Relaxed point defects in InSeSb (C2/m)

Each is one defect in a periodic cell, named by the atoms that it adds and removes. Nearby atoms may have rearranged, and its site needn't be the most stable one. Unless it was free, the lattice is the bulk crystal's, which may come from another functional.

Sb in place of one Se atom (In16Sb17Se15, charge +3), relaxed in r2SCAN+rVV10:
48
Lattice="3.5329 -8.1415 -7.0879 3.5329 8.1415 -7.0879 9.0314 0 7.8508" pbc="T T T"
Sb 7.521 -2.045 -10.822
Sb 7.513 2.017 -10.821
Sb 9.449 -0.007 -10.123
Se 5.278 -4.196 -7.949
Se 5.289 4.161 -7.944
Sb 4.4 0.016 -7.825
In 7.984 -4.13 -7.599
In 8.001 4.1 -7.647
Se 11.554 -1.962 -7.484
In 8.564 -0.041 -7.508
Se 11.586 2.017 -7.517
In 5.305 -2.203 -6.267
In 5.321 -6.176 -6.183
In 5.349 2.173 -6.242
In 5.363 6.122 -6.164
Se 8.029 2.01 -5.965
Se 7.983 -2.033 -5.928
In 11.744 0.046 -5.72
Se 14.403 0.029 -5.453
Sb 4.029 -2.08 -3.76
Sb 4.039 2.059 -3.748
Sb 10.254 -4.148 -3.358
Sb 10.214 0.014 -3.382
Sb 10.252 4.153 -3.389
Sb 5.844 -0.019 -2.953
Sb 5.899 -4.109 -2.943
Sb 5.891 4.09 -2.895
Sb 12.066 -2.013 -2.537
Sb 12.044 2.017 -2.467
Se 1.71 -0.035 -0.834
In 4.374 -0.01 -0.56
Se 7.964 -2.038 -0.467
Se 7.942 2.075 -0.447
In 10.601 -2.157 -0.181
In 10.771 -6.104 -0.114
In 10.573 2.201 -0.132
In 10.75 6.144 -0.086
Se 4.559 -2.045 1.184
In 7.75 0.009 1.152
Se 4.505 1.986 1.203
In 8.075 -4.097 1.273
In 8.048 4.14 1.294
Se 11.175 0.009 1.372
Se 10.767 -4.07 1.612
Se 10.752 4.119 1.642
Sb 6.769 0.025 3.749
Sb 8.626 -2.033 4.579
Sb 8.67 2.046 4.559

Sb in place of one Se atom (In16Sb17Se15, charge +2, atomic moments summing to 0.5 μB), relaxed in r2SCAN+rVV10:
48
Lattice="3.5329 -8.1415 -7.0879 3.5329 8.1415 -7.0879 9.0314 0 7.8508" pbc="T T T"
Sb 7.512 -2.064 -10.8
Sb 7.521 2.038 -10.79
Sb 9.411 -0.019 -10.066
Se 5.309 -4.195 -7.918
Sb 4.546 0.005 -7.935
Se 5.329 4.164 -7.93
In 8.005 -4.135 -7.576
In 8.021 4.093 -7.598
Se 11.567 -1.967 -7.489
Se 11.565 2.009 -7.502
In 8.547 -0.031 -7.431
In 5.349 -2.146 -6.252
In 5.333 -6.165 -6.156
In 5.357 2.126 -6.243
In 5.358 6.111 -6.149
Se 8.03 -2.062 -5.865
Se 8.047 2.024 -5.882
In 11.742 0.027 -5.707
Se 14.408 0.024 -5.475
Sb 4.044 -2.108 -3.762
Sb 4.025 2.076 -3.763
Sb 10.188 -4.115 -3.406
Sb 10.217 0.02 -3.37
Sb 10.15 4.155 -3.433
Sb 5.843 -0.007 -2.973
Sb 5.924 -4.109 -2.898
Sb 5.896 4.079 -2.882
Sb 12.055 -2.052 -2.564
Sb 12.027 2.107 -2.557
Se 1.678 -0.029 -0.806
In 4.346 -0.011 -0.608
Se 7.985 -2.015 -0.477
Se 7.977 2.045 -0.452
In 10.642 -2.148 -0.171
In 10.634 2.173 -0.156
In 10.747 -6.09 -0.118
In 10.754 6.129 -0.109
Se 4.553 -2.001 1.184
In 7.605 0.006 1.155
Se 4.519 1.951 1.203
In 8.03 -4.07 1.261
Se 11.317 0.006 1.303
In 8.036 4.111 1.272
Se 10.726 -4.074 1.621
Se 10.739 4.106 1.627
Sb 6.736 0.029 3.791
Sb 8.587 -2.058 4.524
Sb 8.614 2.082 4.535

Se in place of one In atom (In15Sb16Se17, charge +1), relaxed in r2SCAN+rVV10:
48
Lattice="3.5329 -8.1415 -7.0879 3.5329 8.1415 -7.0879 9.0314 0 7.8508" pbc="T T T"
Sb 7.387 2.139 -10.849
Sb 7.421 -2.035 -10.742
Sb 9.176 0.102 -9.906
Se 5.3 -4.09 -7.87
Se 5.661 0.013 -7.783
Se 5.263 4.134 -7.818
Se 11.541 -2.057 -7.622
Se 11.548 2.015 -7.609
In 7.971 4.208 -7.552
In 8.01 -4.158 -7.462
Se 8.036 0.106 -7.429
In 5.322 -6.122 -6.148
In 5.469 -2.152 -6.068
In 5.413 2.163 -6.067
In 5.337 6.159 -6.066
In 11.604 -0.03 -5.898
Se 8.137 2.26 -5.736
Se 8.074 -2.366 -5.558
Se 14.305 -0.024 -5.568
Sb 3.903 -1.997 -3.768
Sb 3.891 2.046 -3.739
Sb 10.26 -4.091 -3.469
Sb 10.204 -0.052 -3.478
Sb 10.185 4 -3.52
Sb 5.793 -4.026 -2.9
Sb 5.782 0.019 -2.899
Sb 5.776 4.058 -2.859
Sb 12.085 1.988 -2.675
Sb 12.122 -2.04 -2.64
Se 1.689 -0.021 -0.768
Se 8.05 -2.03 -0.51
In 4.405 -0.007 -0.477
Se 8.047 2.023 -0.52
In 10.718 -6.123 -0.186
In 10.757 -2.068 -0.207
In 10.75 2.058 -0.226
In 10.709 6.096 -0.207
In 8.101 -4.083 1.18
In 8.186 0.001 1.2
In 8.111 4.059 1.193
Se 4.513 -1.963 1.31
Se 4.487 1.929 1.311
Se 10.789 -4.083 1.528
Se 10.917 0.001 1.466
Se 10.807 4.068 1.517
Sb 6.796 0.005 3.619
Sb 8.543 -2.126 4.449
Sb 8.625 2.045 4.509

Se in place of one In atom (In15Sb16Se17, charge -1), relaxed in r2SCAN+rVV10:
48
Lattice="3.5329 -8.1415 -7.0879 3.5329 8.1415 -7.0879 9.0314 0 7.8508" pbc="T T T"
Sb 7.496 2.055 -10.83
Sb 7.611 -1.894 -10.636
Sb 9.496 0.209 -9.933
Se 5.079 -0.022 -8.011
Se 5.309 -4.126 -7.919
Se 5.192 4.115 -7.811
In 7.893 4.166 -7.746
In 8.004 -4.114 -7.475
Se 8.646 0.048 -7.363
In 5.429 -1.958 -6.305
In 5.352 1.892 -6.307
In 5.351 -6.13 -6.182
In 11.295 0.012 -6.056
Se 8.106 2.033 -6.077
In 5.357 6.112 -6.041
Se 7.937 -2.386 -5.525
Se 14.184 0.002 -5.504
Sb 3.936 -1.974 -3.907
Sb 4.032 2.096 -3.822
Sb 10.246 -4.113 -3.407
Sb 10.227 -0.002 -3.437
Sb 10.264 4.054 -3.431
Sb 5.823 -3.964 -3.023
Sb 5.822 -0.008 -2.958
Sb 5.873 4.08 -2.832
Sb 12.096 -2.038 -2.614
Sb 12.115 2.006 -2.583
Se 1.703 -0.068 -0.763
In 4.41 -0.071 -0.551
Se 8.059 6.021 -0.552
Se 8.116 -5.989 -0.532
Se 8.028 2.02 -0.452
Se 8.058 -2.018 -0.442
In 10.776 -6.128 -0.108
In 10.786 -1.98 -0.141
In 10.742 2.031 -0.144
In 10.728 6.141 -0.114
Se 4.533 -2.086 1.212
Se 4.513 1.887 1.219
In 8.163 -4.047 1.266
In 8.078 0.002 1.281
In 8.095 4.065 1.251
Se 10.867 -4.04 1.566
Se 10.753 0.027 1.606
Se 10.793 4.075 1.578
Sb 6.723 0 3.717
Sb 8.58 -2.053 4.546
Sb 8.623 2.022 4.545

Se in place of one In atom (In15Sb16Se17, charge -3), relaxed in r2SCAN+rVV10:
48
Lattice="3.5329 -8.1415 -7.0879 3.5329 8.1415 -7.0879 9.0314 0 7.8508" pbc="T T T"
Sb 7.534 2.02 -11.042
Sb 7.598 -2.126 -10.933
Sb 9.437 0.001 -10.287
Se 5.355 -4.037 -7.942
Se 8.437 0.417 -7.945
Se 5.339 3.834 -7.917
Se 4.952 -0.106 -7.789
Se 11.583 -1.999 -7.589
In 8.064 -3.99 -7.473
In 8.079 3.545 -7.536
In 5.41 -6.149 -6.347
In 10.451 0.09 -6.307
In 5.504 5.889 -6.251
In 5.479 -2.029 -6.135
In 5.368 1.836 -6.106
Se 8.035 -2.292 -5.506
Se 14.458 0.072 -5.381
Se 7.862 2.276 -5.26
Sb 4.037 -2.12 -3.711
Sb 3.989 2.017 -3.655
Sb 10.077 0.041 -3.504
Sb 10.215 -4.088 -3.418
Sb 10.273 4.165 -3.421
Sb 5.867 -4.181 -2.904
Sb 5.882 -0.046 -2.907
Sb 5.902 4.024 -2.842
Sb 12.034 -1.941 -2.727
Sb 12.04 1.988 -2.678
Se 1.849 -0.15 -0.842
Se 8.089 -1.951 -0.451
In 4.538 -0.124 -0.489
Se 8.012 2.08 -0.455
Se 8.154 -5.958 -0.438
In 10.85 -1.861 -0.18
In 10.736 2.075 -0.193
In 10.789 -6.13 -0.009
In 10.703 6.308 -0.021
Se 4.63 -2.189 1.115
Se 4.539 1.93 1.185
In 8.085 4.14 1.244
In 8.2 -3.955 1.281
In 8.067 0.06 1.289
Se 10.906 -3.918 1.53
Se 10.785 4.107 1.528
Se 10.721 0.106 1.61
Sb 6.724 0.041 3.743
Sb 8.594 -1.98 4.637
Sb 8.597 2.079 4.599

Se in place of one In atom (In15Sb16Se17, charge -2, atomic moments summing to 0.6 μB), relaxed in r2SCAN+rVV10:
48
Lattice="3.5329 -8.1415 -7.0879 3.5329 8.1415 -7.0879 9.0314 0 7.8508" pbc="T T T"
Sb 7.57 -2.084 -10.865
Sb 7.546 1.977 -10.847
Sb 9.483 -0.054 -10.137
Se 5.29 -4.098 -7.911
Se 5.004 -0.058 -7.904
Se 5.315 3.986 -7.93
Se 8.553 0.057 -7.697
In 8.003 -4.065 -7.553
In 8.03 3.946 -7.489
In 5.365 -6.135 -6.206
In 5.387 -1.998 -6.23
In 10.797 0.047 -6.242
In 5.401 1.889 -6.226
In 5.395 6.016 -6.226
Se 8.001 -2.201 -5.704
Se 7.932 2.28 -5.486
Se 14.384 0.049 -5.413
Sb 4.009 -2.11 -3.769
Sb 3.971 2.002 -3.791
Sb 10.16 0.029 -3.485
Sb 10.227 -4.069 -3.436
Sb 10.28 4.143 -3.4
Sb 5.848 -0.036 -2.953
Sb 5.858 -4.127 -2.865
Sb 5.865 3.989 -2.905
Sb 12.064 -1.973 -2.667
Sb 12.078 2.006 -2.632
Se 1.777 -0.047 -0.822
Se 8.138 -5.971 -0.503
In 4.47 -0.027 -0.541
Se 8.127 6.066 -0.535
Se 8.047 -1.989 -0.433
Se 8.029 2.041 -0.442
In 10.786 -1.931 -0.17
In 10.75 2.031 -0.16
In 10.787 -6.144 -0.038
In 10.767 6.239 -0.027
Se 4.552 -2.02 1.187
Se 4.527 1.97 1.204
In 8.125 4.1 1.246
In 8.177 -4.013 1.287
In 8.063 0.026 1.302
Se 10.876 -3.979 1.552
Se 10.732 0.041 1.611
Se 10.82 4.068 1.563
Sb 6.728 0.015 3.752
Sb 8.622 -2 4.614
Sb 8.58 2.079 4.571

Se in place of one Sb atom (In16Sb15Se17, charge -1), relaxed in r2SCAN+rVV10:
48
Lattice="3.5329 -8.1415 -7.0879 3.5329 8.1415 -7.0879 9.0314 0 7.8508" pbc="T T T"
Sb 7.428 -2.016 -10.935
Sb 7.445 2.005 -10.911
Se 9.043 -0.022 -10.273
Se 5.31 3.994 -7.961
Se 5.278 -4.049 -7.939
Se 5.656 -0.023 -7.869
In 7.988 -4.061 -7.533
In 8.012 4.026 -7.503
In 8.502 -0.008 -7.212
In 5.336 6.038 -6.251
In 5.351 -6.092 -6.227
In 5.418 -2.036 -6.184
In 5.418 1.992 -6.187
In 11.276 0.007 -6.123
Se 7.985 -2.32 -5.567
Se 14.115 0.011 -5.522
Se 7.976 2.295 -5.525
Sb 3.938 -2.082 -3.796
Sb 3.935 2.056 -3.802
Sb 10.193 0.003 -3.465
Sb 10.305 -4.105 -3.399
Sb 10.287 4.134 -3.409
Sb 5.804 -4.135 -2.899
Sb 5.793 -0.011 -2.944
Sb 5.788 4.122 -2.919
Sb 12.112 -1.977 -2.62
Sb 12.094 2.004 -2.64
Se 1.698 -0.015 -0.824
Se 8.111 -5.965 -0.593
Se 8.113 5.984 -0.595
Se 8.049 -1.996 -0.455
In 4.403 -0.015 -0.533
Se 8.06 2.023 -0.461
In 10.759 -2.014 -0.179
In 10.773 2.047 -0.179
In 10.756 -6.105 -0.119
In 10.758 6.13 -0.12
In 8.122 -4.052 1.24
Se 4.48 -1.993 1.209
Se 4.494 1.974 1.201
In 8.122 4.074 1.24
In 8.146 0.018 1.278
Se 10.862 0.016 1.545
Se 10.832 -4.035 1.571
Se 10.832 4.064 1.577
Sb 6.803 0.012 3.726
Sb 8.67 -2.038 4.568
Sb 8.675 2.053 4.573

Se in place of one Sb atom (In16Sb15Se17, charge -3), loosely relaxed in r2SCAN+rVV10:
48
Lattice="3.5329 -8.1415 -7.0879 3.5329 8.1415 -7.0879 9.0314 0 7.8508" pbc="T T T"
Sb 7.357 1.926 -10.975
Sb 8.224 -1.121 -10.606
Se 10.672 -0.368 -10.473
Se 5.288 4.018 -7.971
Se 5.237 -4.107 -7.913
Se 5.147 -0.066 -7.885
In 8.152 0.062 -7.81
In 7.975 -4.051 -7.735
In 7.996 3.943 -7.704
Se 11.488 -2.095 -7.467
Se 11.539 2.024 -7.486
In 5.347 1.984 -6.252
In 5.34 -6.223 -6.219
In 5.428 -2.072 -6.191
In 5.374 6.057 -6.151
Se 8.065 -2.125 -5.902
In 11.526 -0.028 -5.802
Se 7.983 2.089 -5.789
Se 14.237 -0.048 -5.45
Sb 3.935 2.092 -3.85
Sb 4.108 -2.203 -3.744
Sb 10.135 -0.029 -3.377
Sb 10.071 4.092 -3.403
Sb 10.214 -4.106 -3.288
Sb 5.873 -4.399 -3.015
Sb 5.83 0.068 -3.026
Sb 5.853 4.065 -3.033
Sb 12.054 -2.012 -2.486
Sb 11.971 2.061 -2.546
Se 1.76 -0.054 -0.941
In 4.431 -0.017 -0.636
Se 8.003 -1.997 -0.414
Se 7.995 2.046 -0.357
In 10.693 -2.008 -0.052
In 10.686 2.026 -0.058
In 10.659 6.072 -0.089
In 10.705 -6.103 -0.023
Se 4.618 -2.107 0.969
Se 4.51 2.03 1.061
In 8 -4.054 1.294
In 8.026 0.014 1.36
In 8.053 4.07 1.375
Se 10.697 -4.039 1.657
Se 10.741 0.007 1.673
Se 10.791 4.073 1.655
Sb 6.643 0.045 3.799
Sb 8.49 -2.079 4.568
Sb 8.608 2.05 4.662

Se in place of one Sb atom (In16Sb15Se17, charge -2, atomic moments summing to 0.6 μB), loosely relaxed in r2SCAN+rVV10:
48
Lattice="3.5329 -8.1415 -7.0879 3.5329 8.1415 -7.0879 9.0314 0 7.8508" pbc="T T T"
Sb 7.881 -1.793 -10.81
Sb 7.232 2.16 -10.771
Se 10.065 -0.532 -10.206
In 8.021 0.327 -8.422
Se 4.974 -0.038 -7.992
Se 5.337 4.061 -8.004
Se 5.223 -4.171 -7.768
In 7.923 -4.082 -7.692
In 8.059 4.085 -7.653
Se 11.548 1.994 -7.471
Se 11.584 -2.122 -7.432
In 5.48 -1.961 -6.274
Se 8.126 -1.831 -6.339
In 5.417 1.953 -6.331
In 5.419 6.075 -6.283
Se 8.078 1.984 -6.055
In 5.357 -6.228 -5.935
In 11.577 -0.054 -5.772
Se 14.295 -0.034 -5.418
Sb 3.956 1.977 -3.929
Sb 4.149 -2.039 -3.8
Sb 10.148 4.047 -3.359
Sb 10.21 -4.073 -3.319
Sb 10.223 -0.039 -3.332
Sb 5.864 -4.199 -2.998
Sb 5.912 0.093 -2.955
Sb 5.813 3.954 -3.017
Sb 12.052 2.048 -2.492
Sb 12.103 -2.058 -2.449
Se 1.771 0.047 -0.81
In 4.463 0.076 -0.564
Se 7.995 -2.042 -0.383
Se 8.04 2.037 -0.324
In 10.715 -6.131 -0.03
In 10.707 -2.04 -0.038
In 10.748 1.985 -0.015
In 10.729 6.072 -0.041
Se 4.583 -2.008 1.1
Se 4.548 2.075 1.199
In 8.046 -4.098 1.325
In 8.023 -0.02 1.361
In 8.142 4.053 1.409
Se 10.74 -4.081 1.661
Se 10.707 -0.038 1.709
Se 10.87 4.051 1.694
Sb 6.626 -0.002 3.78
Sb 8.509 -2.055 4.582
Sb 8.538 2.017 4.62

Se in place of one Sb atom (In32Sb31Se33, charge +1), relaxed in r2SCAN+rVV10:
96
Lattice="-12.5643 8.1415 -0.7628 -12.5643 -8.1415 -0.7628 -7.0658 0 14.1758" pbc="T T T"
Se -20.616 -2.036 -0.307
Se -20.61 2.021 -0.311
In -17.02 -4.078 -0.232
In -17.016 0.002 -0.236
In -17.018 4.083 -0.232
In -10.721 -6.126 0.116
Se -14.302 -4.095 0.086
In -10.728 -2.037 0.126
Se -14.311 0 0.084
In -10.733 2.021 0.121
Se -14.299 4.099 0.089
In -10.727 6.108 0.107
Se -8.031 -2.042 0.44
Se -8.037 2.024 0.438
In -4.467 0.003 0.513
Se -1.759 0.002 0.818
Sb -18.418 -4.066 2.184
Sb -18.425 0 2.176
Sb -18.419 4.07 2.182
Sb -12.193 -6.106 2.529
Sb -12.125 -2.06 2.542
Sb -12.139 2.028 2.533
Sb -12.207 6.089 2.515
Se -23.215 -0.014 2.672
Sb -5.858 0.002 2.935
Sb -16.548 -6.106 3.008
Sb -16.544 -2.028 3.009
Sb -16.546 2.03 3.008
Sb -16.551 6.11 3.01
Sb -10.25 -4.129 3.374
Sb -10.249 -0.008 3.39
Sb -10.27 4.105 3.357
Se -26.953 -0.009 4.708
Se -20.646 -2.013 5.125
In -24.327 -0.014 5.066
Se -20.643 2.019 5.124
In -17.941 -6.1 5.427
In -17.936 -2.026 5.428
In -17.934 2.031 5.43
In -17.942 6.106 5.429
Se -14.349 -4.068 5.486
Se -14.345 -0.009 5.487
Se -14.359 4.05 5.488
In -11.654 -4.049 5.783
In -11.649 -0.009 5.807
In -11.663 4.027 5.774
Se -8.078 -2.042 5.877
Se -8.077 2.048 5.876
Se -24.122 -2.036 6.69
Se -24.118 2.008 6.692
In -20.567 -4.059 6.837
In -20.566 4.065 6.837
In -20.551 0.003 6.866
Se -17.865 -4.065 7.144
Se -17.865 4.07 7.145
In -14.299 -6.095 7.206
In -14.288 -2.033 7.218
Se -17.852 0.001 7.154
In -14.288 2.014 7.218
In -14.304 6.077 7.207
Se -11.58 -2.051 7.523
Se -11.579 2.036 7.519
In -8 0.004 7.591
Se -5.297 0.003 7.907
Sb -21.946 -4.064 9.268
Sb -21.938 0 9.292
Sb -21.945 4.066 9.27
Sb -15.67 -6.114 9.634
Sb -15.666 -2.043 9.646
Sb -15.667 2.03 9.645
Sb -15.67 6.102 9.638
Sb -26.355 -0.005 9.703
Sb -9.384 0.002 10.019
Sb -20.072 -6.104 10.085
Sb -20.063 -2.041 10.109
Sb -20.063 2.041 10.109
Sb -20.072 6.108 10.086
Sb -13.79 -4.082 10.47
Sb -13.782 -0.006 10.463
Sb -13.792 4.069 10.474
Se -30.448 -0.005 11.816
In -27.731 -0.009 12.135
Se -24.144 -2.042 12.228
Se -24.14 2.046 12.229
In -21.461 -6.106 12.507
In -21.443 -2.038 12.541
In -21.44 2.04 12.543
In -21.462 6.11 12.508
Se -17.88 -4.093 12.604
Se -17.874 -0.01 12.581
Se -17.886 4.075 12.595
In -15.165 -4.077 12.901
In -15.166 -0.01 12.888
In -15.171 4.063 12.904
Se -11.595 -2.037 12.975
Se -11.596 2.042 12.974
